Relaxed surfaces of BaPd2In (Pmmn)

Miller indices refer to the conventional cell with roughly a = 4.6 Å, b = 7.2 Å, c = 5.9 Å. A slab's termination, or an adsorbate's site, needn't be the most stable one. Unless it was free, the lattice is the bulk crystal's, which may come from another functional.

A (001) slab (6 Ba, 6 In and 12 Pd atoms), relaxed in LDA:
24
Lattice="4.5438 0 0 0 7.1528 0 0 0 31.8218" pbc="T T F"
Ba 1.136 5.365 8.08
In 1.136 1.788 9.058
Pd 3.408 0.386 9.257
Pd 3.408 3.19 9.257
Pd 1.136 3.956 10.739
Pd 1.136 6.773 10.739
In 3.408 5.365 10.88
Ba 3.408 1.788 12.053
Ba 1.136 5.365 13.835
In 1.136 1.788 15.042
Pd 3.408 0.397 15.179
Pd 3.408 3.179 15.179
Pd 1.136 3.973 16.642
Pd 1.136 6.756 16.642
In 3.408 5.365 16.78
Ba 3.408 1.788 17.987
Ba 1.136 5.365 19.769
In 1.136 1.788 20.942
Pd 3.408 0.379 21.083
Pd 3.408 3.197 21.083
Pd 1.136 3.962 22.565
Pd 1.136 6.767 22.565
In 3.408 5.365 22.764
Ba 3.408 1.788 23.742
